Relaxed structures from a DFT study of these cases:
- V (Im-3m)
- pseudomorphic V on bare TiN(111), ending in Ti

They can include metastable forms and reference structures, such as a clean host or a free molecule. Learned potentials proposed many of the starting structures, and made any amorphous part.

Whole layers (N3OTi4V, net moment 3.2 μB), relaxed in r2SCAN+rVV10 with the first 4 atoms held:
9
Lattice="2.5869 -1.4935 0 0 2.9871 0 0 0 30.2" pbc="T T F"
O 0 0 2
Ti 1.725 0 2.95
N 0.862 1.494 4.169
Ti 0 0 5.389
N 1.725 0 6.621
Ti 0.862 1.494 7.854
N 0 0 9.079
Ti 1.725 0 10.209
V 1.725 0 12.679

Whole layers (N3OTi4V, net moment 2.4 μB), relaxed in r2SCAN+rVV10 with the first 4 atoms held:
9
Lattice="2.5869 -1.4935 0 0 2.9871 0 0 0 30.2" pbc="T T F"
O 0 0 2
Ti 1.725 0 2.95
N 0.862 1.494 4.169
Ti 0 0 5.389
N 1.725 0 6.619
Ti 0.862 1.494 7.839
N 0 0 9.048
Ti 1.724 0 10.267
V 0.862 1.494 12.364

Whole layers (N3OTi4V, net moment 2.3 μB), relaxed in PBEsol with the first 4 atoms held:
9
Lattice="2.5869 -1.4935 0 0 2.9871 0 0 0 30.2" pbc="T T F"
O 0 0 2
Ti 1.725 0 2.95
N 0.862 1.494 4.169
Ti 0 0 5.389
N 1.725 0 6.606
Ti 0.862 1.494 7.813
N 0 0 9.03
Ti 1.725 0 10.204
V 0.862 1.493 12.313

Whole layers (N3OTi4V, net moment 2.3 μB), relaxed in rev-vdW-DF2 with the first 4 atoms held:
9
Lattice="2.5869 -1.4935 0 0 2.9871 0 0 0 30.2" pbc="T T F"
O 0 0 2
Ti 1.725 0 2.95
N 0.862 1.494 4.169
Ti 0 0 5.389
N 1.725 0 6.624
Ti 0.862 1.494 7.843
N 0 0 9.069
Ti 1.725 0 10.263
V 0.862 1.493 12.383

Whole layers (N3OTi4V, net moment 2.3 μB), relaxed in RPBE with the first 4 atoms held:
9
Lattice="2.5869 -1.4935 0 0 2.9871 0 0 0 30.2" pbc="T T F"
O 0 0 2
Ti 1.725 0 2.95
N 0.862 1.494 4.169
Ti 0 0 5.389
N 1.725 0 6.654
Ti 0.862 1.494 7.895
N 0 0 9.136
Ti 1.725 0 10.348
V 0.862 1.493 12.523

Whole layers (N3OTi4V2, net moment 0.8 μB), relaxed in r2SCAN+rVV10 with the first 4 atoms held:
10
Lattice="2.5869 -1.4935 0 0 2.9871 0 0 0 30.2" pbc="T T F"
O 0 0 2
Ti 1.725 0 2.95
N 0.862 1.494 4.169
Ti 0 0 5.389
N 1.724 0 6.626
Ti 0.862 1.493 7.852
N 2.586 1.493 9.059
Ti 1.724 0 10.253
V 0.862 1.493 12.467
V 1.724 -0.002 14.204

Whole layers (N3OTi4V2, net moment 1.3 μB), relaxed in r2SCAN+rVV10 with the first 4 atoms held:
10
Lattice="2.5869 -1.4935 0 0 2.9871 0 0 0 30.2" pbc="T T F"
O 0 0 2
Ti 1.725 0 2.95
N 0.862 1.494 4.169
Ti 0 0 5.389
N 1.724 0 6.627
Ti 0.864 1.491 7.855
N 0.001 2.986 9.06
Ti 1.716 0.015 10.242
V 1.037 1.19 12.474
V 0.33 2.416 14.253

Whole layers (N3OTi4V2, net moment 1.6 μB), relaxed in r2SCAN+rVV10 with the first 4 atoms held:
10
Lattice="2.5869 -1.4935 0 0 2.9871 0 0 0 30.2" pbc="T T F"
O 0 0 2
Ti 1.725 0 2.95
N 0.862 1.494 4.169
Ti 0 0 5.389
N 1.727 -0.004 6.624
Ti 0.865 1.489 7.865
N 0.002 2.983 9.059
Ti 1.734 -0.017 10.238
V 0.528 2.072 12.459
V 1.863 -0.24 14.253

Whole layers (N3OTi4V2), relaxed in PBEsol with the first 4 atoms held:
10
Lattice="2.5869 -1.4935 0 0 2.9871 0 0 0 30.2" pbc="T T F"
O 0 0 2
Ti 1.725 0 2.95
N 0.862 1.494 4.169
Ti 0 0 5.389
N 1.726 0.003 6.614
Ti 0.863 1.498 7.842
N 0.001 0.003 9.042
Ti 1.735 0.009 10.179
V 0.259 1.034 12.425
V 1.176 0.582 14.054

Whole layers (N3OTi4V2, net moment 0.9 μB), relaxed in rev-vdW-DF2 with the first 4 atoms held:
10
Lattice="2.5869 -1.4935 0 0 2.9871 0 0 0 30.2" pbc="T T F"
O 0 0 2
Ti 1.725 0 2.95
N 0.862 1.494 4.169
Ti 0 0 5.389
N 1.727 0.004 6.628
Ti 0.865 1.498 7.869
N 0.002 0.004 9.077
Ti 1.734 0.016 10.242
V 0.513 0.889 12.459
V 1.839 0.199 14.156

Whole layers (N3OTi4V2), relaxed in rev-vdW-DF2 with the first 4 atoms held:
10
Lattice="2.5869 -1.4935 0 0 2.9871 0 0 0 30.2" pbc="T T F"
O 0 0 2
Ti 1.725 0 2.95
N 0.862 1.494 4.169
Ti 0 0 5.389
N 1.727 0.003 6.632
Ti 0.865 1.496 7.87
N 0.002 0.003 9.08
Ti 1.727 0.015 10.239
V 0.771 0.75 12.491
V 2.496 -0.169 14.141

Whole layers (N3OTi4V2, net moment 1.3 μB), relaxed in RPBE with the first 4 atoms held:
10
Lattice="2.5869 -1.4935 0 0 2.9871 0 0 0 30.2" pbc="T T F"
O 0 0 2
Ti 1.725 0 2.95
N 0.862 1.494 4.169
Ti 0 0 5.389
N 1.727 0.004 6.657
Ti 0.864 1.497 7.919
N 0.002 0.004 9.142
Ti 1.733 0.014 10.329
V 0.527 0.913 12.611
V 1.854 0.227 14.386

Whole layers (N3OTi4V2, net moment 1.6 μB), relaxed in r2SCAN+rVV10 with the first 4 atoms held:
10
Lattice="2.5869 -1.4935 0 0 2.9871 0 0 0 30.2" pbc="T T F"
O 0 0 2
Ti 1.725 0 2.95
N 0.862 1.494 4.169
Ti 0 0 5.389
N 1.727 0.004 6.624
Ti 0.865 1.497 7.865
N 0.002 0.004 9.059
Ti 1.734 0.016 10.238
V 0.529 0.914 12.461
V 1.865 0.238 14.256

Whole layers (N3OTi4V3, net moment 0.8 μB), relaxed in PBEsol with the first 4 atoms held:
11
Lattice="2.5869 -1.4935 0 0 2.9871 0 0 0 30.2" pbc="T T F"
O 0 0 2
Ti 1.725 0 2.95
N 0.862 1.494 4.169
Ti 0 0 5.389
N 1.727 0.005 6.61
Ti 0.863 1.496 7.836
N 0.003 0.004 9.035
Ti 1.737 0.021 10.19
V 0.593 0.933 12.391
V 2.1 0.1 14.256
V 1.039 0.735 16.011

Whole layers (N3OTi4V3, net moment 1.2 μB), relaxed in rev-vdW-DF2 with the first 4 atoms held:
11
Lattice="2.5869 -1.4935 0 0 2.9871 0 0 0 30.2" pbc="T T F"
O 0 0 2
Ti 1.725 0 2.95
N 0.862 1.494 4.169
Ti 0 0 5.389
N 1.727 0.004 6.628
Ti 0.863 1.495 7.865
N 0.002 0.003 9.073
Ti 1.737 0.022 10.249
V 0.555 0.961 12.461
V 1.865 0.245 14.336
V 0.578 1.004 16.129

Whole layers (N3OTi4V3, net moment 1.5 μB), relaxed in RPBE with the first 4 atoms held:
11
Lattice="2.5869 -1.4935 0 0 2.9871 0 0 0 30.2" pbc="T T F"
O 0 0 2
Ti 1.725 0 2.95
N 0.862 1.494 4.169
Ti 0 0 5.389
N 1.726 0.002 6.657
Ti 0.861 1.491 7.913
N 2.586 1.493 9.14
Ti 1.734 0.017 10.334
V 0.568 0.984 12.608
V 1.877 0.268 14.555
V 0.59 1.028 16.41

Whole layers (N3OTi4V3, net moment 2 μB), relaxed in r2SCAN+rVV10 with the first 4 atoms held:
11
Lattice="2.5869 -1.4935 0 0 2.9871 0 0 0 30.2" pbc="T T F"
O 0 0 2
Ti 1.725 0 2.95
N 0.862 1.494 4.169
Ti 0 0 5.389
N 1.726 0.002 6.623
Ti 0.861 1.491 7.857
N 0 2.986 9.057
Ti 1.736 0.02 10.246
V 0.574 0.991 12.448
V 1.894 0.289 14.354
V 0.604 1.041 16.223
